Relaxed crystal structures

CaLaCr2O6 (Pmn21), relaxed in r2SCAN:
{"group": "Pmn2_1", "cell": {"a": 7.514, "b": 5.446, "c": 5.42}, "sites": [["Ca", "2a", 0, 0.2157, 0], ["La", "2a", 0, 0.7286, 0.4861], ["Cr", "4b", 0.2493, 0.2507, 0.491], ["O", "2a", 0, 0.2601, 0.5615], ["O", "2a", 0, 0.7629, 0.9331], ["O", "4b", 0.2134, 0.4673, 0.2102], ["O", "4b", 0.2189, 0.9737, 0.2666]]}
